Relaxed crystal structures

ZnAl2SiN4 (Pmn21), relaxed in r2SCAN+rVV10:
{"group": "Pmn2_1", "cell": {"a": 6.226, "b": 5.291, "c": 5.004}, "sites": [["Al", "4b", 0.2509, 0.3305, 0], ["Zn", "2a", 0, 0.8369, -0.0001], ["Si", "2a", 0, 0.1754, 0.5021], ["N", "4b", 0.224, 0.3342, 0.3766], ["N", "2a", 0, 0.8565, 0.4097], ["N", "2a", 0, 0.1958, 0.8509]]}
